Relaxed surfaces of GaZr4N2 (P63/mmc)

Miller indices refer to the conventional cell with roughly a = 3.3 Å, c = 24.2 Å. A slab's termination, or an adsorbate's site, needn't be the most stable one. Unless it was free, the lattice is the bulk crystal's, which may come from another functional.

A (0001) slab (2 Ga, 4 N and 8 Zr atoms), relaxed in r2SCAN:
14
Lattice="3.2853 0 0 -1.6426 2.8451 0 0 0 36.6571" pbc="T T F"
Zr 1.643 0.948 7.515
N 0 0 8.76
Zr 0 1.897 9.992
Ga 1.643 0.948 12.226
Zr 0 1.897 14.446
N 0 0 15.693
Zr 1.643 0.948 16.972
Zr 0 1.897 19.685
N 0 0 20.964
Zr 1.643 0.948 22.211
Ga 0 1.897 24.431
Zr 1.643 0.948 26.665
N 0 0 27.897
Zr 0 1.897 29.142

A (10-10) slab (8 Ga, 16 N and 32 Zr atoms), relaxed in r2SCAN:
56
Lattice="3.2853 0 0 0 24.376 0 0 0 30.174" pbc="T T F"
Ga 1.643 6.094 7.928
Zr 0 3.832 8.596
Zr 0 8.356 8.596
N 1.643 2.525 9.332
N 1.643 9.663 9.332
Zr 0 1.39 10.368
Ga 0 6.094 10.385
Zr 0 10.798 10.368
Zr 1.643 3.875 11.283
Zr 1.643 8.313 11.283
Zr 1.643 13.611 11.46
Zr 1.643 22.952 11.46
N 0 2.588 12.237
N 0 9.6 12.237
N 0 14.853 12.247
N 0 21.711 12.247
Ga 1.643 6.094 13.137
Zr 1.643 1.277 13.177
Zr 1.643 10.911 13.177
Zr 1.643 16.06 13.263
Zr 1.643 20.504 13.263
Zr 0 3.846 14.084
Zr 0 8.342 14.084
Zr 0 13.54 14.185
Ga 0 18.282 14.179
Zr 0 23.024 14.185
N 1.643 2.639 15.057
N 1.643 9.549 15.057
N 1.643 14.827 15.117
N 1.643 21.737 15.117
Zr 0 1.352 15.989
Ga 0 6.094 15.995
Zr 0 10.836 15.989
Zr 0 16.034 16.09
Zr 0 20.53 16.09
Zr 1.643 3.872 16.911
Zr 1.643 8.316 16.911
Zr 1.643 13.465 16.997
Ga 1.643 18.282 17.037
Zr 1.643 23.099 16.997
N 0 2.665 17.927
N 0 9.523 17.927
N 0 14.776 17.937
N 0 21.788 17.937
Zr 1.643 1.423 18.714
Zr 1.643 10.764 18.714
Zr 1.643 16.063 18.891
Zr 1.643 20.501 18.891
Zr 0 13.578 19.806
Ga 0 18.282 19.789
Zr 0 22.986 19.806
N 1.643 14.713 20.842
N 1.643 21.851 20.842
Zr 0 16.02 21.578
Zr 0 20.544 21.578
Ga 1.643 18.282 22.246

A (10-11) slab (8 Ga, 16 N and 32 Zr atoms), relaxed in r2SCAN:
56
Lattice="3.2853 0 0 1.6426 24.5415 0 0 0 28.6587" pbc="T T F"
Ga 1.643 5.824 7.855
Zr 3.285 3.51 8.278
Zr 3.285 7.993 8.773
N 1.643 2.132 8.866
Zr 3.285 13.422 9.625
N 1.643 9.138 9.691
Zr 3.285 0.895 9.774
Ga 3.285 5.579 10.314
N 1.643 14.543 10.454
Zr 3.285 22.522 10.571
Zr 3.285 10.319 10.759
Zr 1.643 3.275 10.948
N 1.643 21.208 11.226
Zr 1.643 7.685 11.479
Zr 3.285 15.563 11.628
N 3.285 1.884 11.757
Zr 3.285 19.906 12.114
Zr 1.643 12.912 12.196
N 3.285 8.88 12.519
Zr 1.643 0.482 12.553
Ga 1.643 17.619 12.826
Ga 1.643 5.266 13.064
N 3.285 14.074 13.312
Zr 1.643 22.309 13.295
Zr 1.643 10.009 13.625
Zr 3.285 2.926 13.727
N 3.285 20.937 14.089
Zr 3.285 7.403 14.242
Zr 1.643 15.159 14.416
N 1.643 1.626 14.57
Zr 1.643 19.636 14.932
Zr 3.285 12.554 15.034
N 1.643 8.489 15.347
Zr 3.285 0.253 15.364
Ga 3.285 17.296 15.595
Ga 3.285 4.944 15.833
N 1.643 13.682 16.14
Zr 3.285 22.081 16.105
Zr 1.643 2.657 16.545
Zr 3.285 9.65 16.463
N 1.643 20.678 16.902
Zr 1.643 7 17.03
Zr 3.285 14.878 17.18
N 3.285 1.355 17.432
Zr 3.285 19.287 17.711
Zr 1.643 12.244 17.9
Zr 1.643 0.041 18.087
N 3.285 8.02 18.205
Ga 1.643 16.984 18.345
Zr 1.643 21.667 18.885
Zr 1.643 9.141 19.034
N 3.285 13.424 18.967
N 3.285 20.431 19.793
Zr 1.643 14.569 19.885
Zr 1.643 19.053 20.38
Ga 3.285 16.739 20.804

A (20-21) slab (16 Ga, 32 N and 64 Zr atoms), relaxed in r2SCAN:
112
Lattice="3.2853 0 0 1.6426 48.8349 0 0 0 29.4381" pbc="T T F"
Ga 1.643 5.947 7.883
Zr 3.285 3.661 8.431
Zr 3.285 8.159 8.691
N 1.643 2.318 9.092
Ga 1.643 30.329 9.183
Zr 3.285 13.607 9.261
N 1.643 9.346 9.551
Zr 3.285 22.557 9.731
Zr 3.285 28.054 9.757
N 1.643 14.767 10.031
Zr 3.285 32.531 9.993
Zr 3.285 1.133 10.067
Ga 3.285 5.832 10.351
N 1.643 21.322 10.375
N 1.643 26.77 10.47
Zr 3.285 38.005 10.547
Zr 3.285 10.579 10.558
N 1.643 33.734 10.836
Zr 3.285 47.108 11.018
Zr 1.643 3.57 11.111
Zr 3.285 15.843 11.155
Zr 3.285 25.443 11.337
N 1.643 39.167 11.318
Zr 1.643 7.99 11.412
Zr 3.285 20.133 11.379
Ga 3.285 30.197 11.678
N 1.643 45.833 11.744
Zr 3.285 34.963 11.837
Zr 1.643 13.232 11.86
N 3.285 2.228 11.994
Ga 1.643 17.935 12.266
N 3.285 9.234 12.39
Zr 1.643 22.655 12.355
Zr 3.285 40.245 12.439
Zr 1.643 27.927 12.469
Zr 1.643 32.372 12.702
Zr 3.285 44.583 12.701
Zr 1.643 0.873 12.866
N 3.285 14.445 12.916
Ga 1.643 5.666 13.118
Zr 1.643 37.631 13.144
N 3.285 21.337 13.276
N 3.285 26.575 13.303
Zr 1.643 10.417 13.439
Ga 1.643 42.349 13.534
N 3.285 33.628 13.674
Zr 1.643 47.044 13.751
Zr 3.285 3.373 13.907
Zr 1.643 15.583 13.962
Zr 3.285 7.854 14.19
Zr 1.643 20.093 14.198
Zr 1.643 25.284 14.219
N 3.285 38.848 14.198
Ga 1.643 30.051 14.434
N 3.285 45.718 14.618
Zr 3.285 13.025 14.719
Zr 1.643 34.816 14.72
N 1.643 2.123 14.82
Ga 3.285 17.789 15.004
N 1.643 8.993 15.24
Zr 3.285 22.556 15.219
Zr 3.285 27.747 15.24
Zr 1.643 39.987 15.248
Zr 3.285 32.257 15.476
Zr 1.643 44.467 15.531
Zr 3.285 0.797 15.687
N 1.643 14.212 15.764
Ga 3.285 5.492 15.904
Zr 3.285 37.424 16
N 1.643 21.265 16.135
N 1.643 26.504 16.162
Zr 3.285 10.209 16.294
Ga 3.285 42.174 16.32
N 1.643 33.396 16.523
Zr 3.285 46.967 16.572
Zr 1.643 3.257 16.737
Zr 3.285 15.468 16.736
Zr 1.643 7.596 16.999
Zr 3.285 19.913 16.969
N 1.643 38.606 17.048
Zr 3.285 25.185 17.083
Ga 3.285 29.905 17.172
N 1.643 45.612 17.444
Zr 1.643 12.877 17.601
Zr 3.285 34.608 17.578
N 3.285 2.007 17.694
Ga 1.643 17.643 17.76
Zr 3.285 39.85 18.026
N 3.285 8.674 18.121
Zr 1.643 22.398 18.102
Zr 1.643 27.707 18.059
Zr 1.643 31.998 18.283
Zr 3.285 44.27 18.327
Zr 1.643 0.732 18.42
N 3.285 14.107 18.602
Zr 1.643 9.835 18.891
Zr 1.643 37.261 18.88
N 3.285 21.07 18.968
N 3.285 26.518 19.064
Ga 1.643 42.008 19.087
Zr 1.643 15.309 19.445
N 3.285 33.074 19.407
Zr 1.643 46.707 19.372
Zr 1.643 19.787 19.681
Zr 1.643 25.283 19.707
N 3.285 38.494 19.887
Zr 1.643 34.234 20.177
Ga 3.285 17.511 20.255
N 3.285 45.523 20.347
Zr 1.643 39.681 20.747
Zr 1.643 44.18 21.007
Ga 3.285 41.893 21.555

A (10-12) slab (8 Ga, 16 N and 32 Zr atoms), relaxed in r2SCAN with the first 23 atoms held:
56
Lattice="3.2853 0 0 0 25.0313 0 0 0 28.3497" pbc="T T F"
Zr 1.643 24.846 11.965
Zr 0 21.983 12.27
Zr 0 14.784 12.538
N 0 8.011 12.904
Zr 1.643 12.115 12.889
N 1.643 20.526 12.904
Ga 1.643 4.425 13.041
Zr 0 2.053 13.461
Zr 0 19.098 13.545
Ga 1.643 16.725 13.965
N 1.643 0.624 14.102
Zr 1.643 9.036 14.118
N 0 13.14 14.102
Zr 0 6.366 14.468
Zr 0 24.199 14.736
Zr 1.643 21.336 15.041
Zr 1.643 14.137 15.308
N 1.643 7.364 15.675
Zr 0 11.468 15.659
N 0 19.88 15.675
Ga 0 3.779 15.812
Zr 1.643 1.406 16.232
Zr 1.643 18.451 16.315
Ga 1.643 5.596 7.858
Zr 0 3.262 8.056
N 1.643 1.839 8.496
Zr 0 7.611 9.056
Zr 0 0.504 9.254
Zr 1.643 22.574 9.628
N 1.643 8.609 10.117
N 0 21.179 10.082
Ga 0 5.063 10.293
Zr 0 12.821 10.356
Zr 1.643 2.725 10.705
Zr 1.643 19.783 10.812
Zr 0 9.669 11.307
N 1.643 13.803 11.294
Ga 0 17.364 11.301
N 0 1.273 11.357
Zr 1.643 6.977 11.731
Ga 0 16.077 16.76
Zr 0 8.416 16.883
N 1.643 12.474 16.871
N 0 25.024 16.921
Zr 1.643 5.72 17.207
Zr 1.643 23.62 17.377
Zr 0 20.648 17.775
Zr 0 13.537 18.046
N 0 6.63 18.466
Zr 1.643 10.88 18.513
N 1.643 19.313 18.53
Zr 0 17.894 18.985
Ga 1.643 15.606 19.345
Zr 1.643 7.674 19.397
N 0 11.926 19.732
Zr 1.643 13.008 20.601

A (10-13) slab (8 Ga, 16 N and 32 Zr atoms), relaxed in r2SCAN:
56
Lattice="3.2853 0 0 1.6426 25.8271 0 0 0 25.2935" pbc="T T F"
Zr 3.285 2.815 7.668
N 1.643 1.338 7.924
Ga 1.643 5.114 7.941
N 3.285 9.063 7.991
Zr 1.643 13.287 8.395
Zr 3.285 15.88 8.406
Zr 1.643 25.771 8.547
Zr 3.285 22.76 8.759
Zr 1.643 9.956 8.854
Zr 3.285 7.291 8.975
N 1.643 21.341 9.145
N 3.285 14.066 9.663
Zr 3.285 19.889 9.742
Ga 1.643 17.539 10.025
Zr 1.643 2.044 10.189
Ga 3.285 4.447 10.172
N 1.643 8.139 10.285
N 3.285 0.503 10.689
Zr 3.285 12.162 10.929
Zr 1.643 14.842 10.998
Zr 3.285 24.803 11.188
Zr 1.643 22.001 11.392
Zr 1.643 6.305 11.661
Zr 3.285 9.02 11.685
N 3.285 20.503 11.894
N 1.643 12.996 12.329
Zr 1.643 19.059 12.466
Ga 3.285 16.627 12.641
Ga 1.643 3.559 12.652
Zr 3.285 1.127 12.827
N 3.285 7.19 12.965
N 3.285 25.51 13.399
Zr 1.643 11.165 13.608
Zr 3.285 13.881 13.632
Zr 1.643 24.011 13.902
Zr 3.285 21.21 14.106
Zr 3.285 5.343 14.295
Zr 1.643 8.023 14.364
N 1.643 19.682 14.605
N 3.285 12.046 15.009
Ga 1.643 15.739 15.121
Zr 3.285 18.141 15.105
Ga 3.285 2.647 15.268
Zr 1.643 0.296 15.551
N 1.643 6.12 15.63
N 1.643 24.671 16.148
Zr 1.643 12.894 16.318
Zr 3.285 10.23 16.44
Zr 3.285 23.253 16.535
Zr 1.643 20.242 16.747
Zr 1.643 4.306 16.887
Zr 3.285 6.899 16.899
N 1.643 11.122 17.303
Ga 3.285 15.071 17.353
N 3.285 18.847 17.37
Zr 1.643 17.37 17.625

A (10-15) slab (10 Ga, 20 N and 40 Zr atoms), relaxed in r2SCAN:
70
Lattice="3.2853 0 0 1.6426 28.2233 0 0 0 27.0889" pbc="T T F"
N 3.285 12.556 7.651
Zr 1.643 4.726 8.444
Zr 3.285 10.711 8.497
N 1.643 20.243 8.519
Zr 3.285 21.71 8.476
Zr 1.643 13.381 8.587
Ga 1.643 16.231 8.587
N 3.285 26.252 8.68
Zr 1.643 27.745 8.718
Zr 3.285 18.687 8.801
Ga 1.643 1.855 8.934
Zr 3.285 7.353 8.879
Zr 1.643 24.728 8.966
N 3.285 5.305 9.829
N 1.643 11.399 9.838
Ga 3.285 14.887 10.688
Zr 3.285 3.301 10.855
Zr 1.643 9.261 10.862
Zr 1.643 20.375 10.862
N 3.285 18.794 11.012
Zr 3.285 26.331 11.037
N 1.643 24.763 11.201
Zr 1.643 5.936 11.253
Zr 3.285 12.008 11.295
Zr 1.643 17.266 11.257
Zr 3.285 23.172 11.32
Ga 3.285 0.469 11.45
N 1.643 3.915 12.315
N 3.285 9.959 12.306
Zr 1.643 1.923 13.346
Zr 3.285 7.876 13.321
Ga 1.643 13.373 13.329
Zr 3.285 18.912 13.31
N 1.643 17.328 13.491
Zr 1.643 24.906 13.459
Zr 3.285 15.767 13.63
N 3.285 23.344 13.598
Zr 1.643 10.526 13.743
Zr 3.285 4.573 13.768
Zr 1.643 21.76 13.779
Ga 3.285 27.299 13.76
N 3.285 2.49 14.783
N 1.643 8.534 14.774
Ga 3.285 11.979 15.639
Zr 3.285 0.441 15.794
Zr 1.643 6.513 15.836
Zr 1.643 17.5 15.769
Zr 3.285 23.407 15.832
N 3.285 15.909 15.887
Zr 1.643 14.341 16.052
N 1.643 21.878 16.077
Zr 1.643 3.188 16.227
Zr 3.285 9.147 16.234
Zr 3.285 20.297 16.226
Ga 1.643 25.785 16.401
N 1.643 1.05 17.251
N 3.285 7.144 17.26
Zr 3.285 15.945 18.123
Zr 3.285 5.096 18.209
Ga 1.643 10.594 18.155
Zr 1.643 21.985 18.288
Zr 3.285 12.927 18.371
N 1.643 14.42 18.409
Ga 3.285 24.441 18.502
Zr 3.285 27.292 18.502
Zr 3.285 1.738 18.592
Zr 1.643 7.723 18.645
Zr 1.643 18.963 18.613
N 3.285 20.429 18.57
N 1.643 28.117 19.438
